Relaxed surfaces of V7Te10 (C2/m)

Miller indices refer to the conventional cell with roughly a = 34.4 Å, b = 4.0 Å, c = 5.8 Å, beta = 90.2°. A slab's termination, or an adsorbate's site, needn't be the most stable one. Unless it was free, the lattice is the bulk crystal's, which may come from another functional.

A (60-1) slab (30 Te and 21 V atoms, net moment 19.8 μB), relaxed in r2SCAN+rVV10 with the first 17 atoms held:
51
Lattice="4.1138 0 0 2.0569 24.2569 0 0 0 26.7152" pbc="T T F"
Te 2.057 19.692 11.394
V 2.057 13.459 11.488
V 4.114 17.911 11.833
Te 2.057 16.094 12.249
Te 4.114 4.06 12.254
V 2.057 22.205 12.252
V 2.057 2.242 12.67
V 4.114 6.695 13.015
Te 4.114 0.461 13.109
Te 4.114 13.198 13.296
V 2.057 11.363 13.553
Te 4.114 9.458 13.696
Te 4.114 21.588 14.104
Te 4.114 18.719 14.513
Te 2.057 6.593 14.922
V 4.114 4.688 15.064
Te 2.057 2.853 15.321
Te 2.057 20.602 6.889
Te 2.057 24.102 6.85
V 4.114 22.344 7.611
Te 4.114 8.323 8.061
V 4.114 1.967 8.399
Te 4.114 4.629 8.612
V 2.057 6.458 8.591
Te 4.114 17.29 8.879
V 2.057 18.973 8.874
V 4.114 10.823 9.069
Te 4.114 13.593 9.425
V 2.057 15.488 9.521
Te 2.057 1.421 10.053
Te 4.114 22.796 10.34
Te 2.057 10.706 10.801
V 4.114 8.768 10.918
Te 2.057 6.921 11.203
Te 2.057 15.588 15.436
V 2.057 9.336 15.692
V 4.114 13.807 15.951
Te 2.057 24.182 16.244
Te 2.057 12.006 16.328
V 2.057 18.132 16.356
V 4.114 22.355 16.892
V 4.114 2.538 17.137
Te 2.057 20.642 17.183
V 2.057 7.05 17.533
Te 4.114 8.929 17.614
Te 4.114 5.221 17.877
Te 4.114 17.538 18.18
Te 4.114 14.776 18.433
V 4.114 0.311 18.853
Te 2.057 2.202 19.06
Te 4.114 22.982 19.592

A (100) slab (10 Te and 7 V atoms, net moment 6 μB), relaxed in r2SCAN+rVV10 with the first 8 atoms held:
17
Lattice="4.1138 0 0 0 5.8105 0 0 0 30.2218" pbc="T T F"
Te 2.057 1.106 12.481
Te 0 3.893 13.792
V 2.057 2.428 14.884
V 2.057 5.37 14.91
Te 0 1.006 16.158
Te 2.057 3.897 17.321
V 0 2.475 18.594
V 0 5.344 18.568
Te 0 4.244 7.249
V 2.057 2.632 8.227
Te 0 0.789 8.894
Te 2.057 3.768 10.571
V 0 5.327 11.473
Te 2.057 1.039 19.695
Te 0 3.797 20.977
V 2.057 5.435 21.927
Te 0 0.774 23.12

A (100) slab (20 Te and 14 V atoms, net moment 11.5 μB), relaxed in r2SCAN+rVV10 with the first 20 atoms held:
34
Lattice="4.1138 0 0 0 11.6211 0 0 0 32.6863" pbc="T T F"
V 0 2.731 11.627
V 0 8.541 11.627
V 0 5.673 11.653
V 0 11.483 11.653
Te 2.057 1.308 12.901
Te 2.057 7.119 12.901
Te 0 4.2 14.064
Te 0 10.01 14.064
V 2.057 2.778 15.338
V 2.057 5.646 15.312
V 2.057 8.588 15.338
V 2.057 11.456 15.312
Te 0 1.313 16.43
Te 0 7.124 16.43
Te 2.057 4.1 17.741
Te 2.057 9.91 17.741
V 0 5.678 18.734
V 0 11.488 18.734
Te 2.057 1.435 19.686
Te 2.057 7.246 19.686
Te 0 4.392 7.145
V 2.057 5.549 8.302
Te 0 7.196 9.252
Te 0 1.312 9.395
Te 2.057 10.041 10.425
Te 2.057 4.141 10.528
Te 0 9.978 20.994
Te 0 4.457 21.208
V 2.057 2.693 22.048
V 2.057 8.404 22.118
Te 0 6.68 22.994
V 0 10.847 23.397
Te 0 1.815 23.706
Te 2.057 9.631 24.569
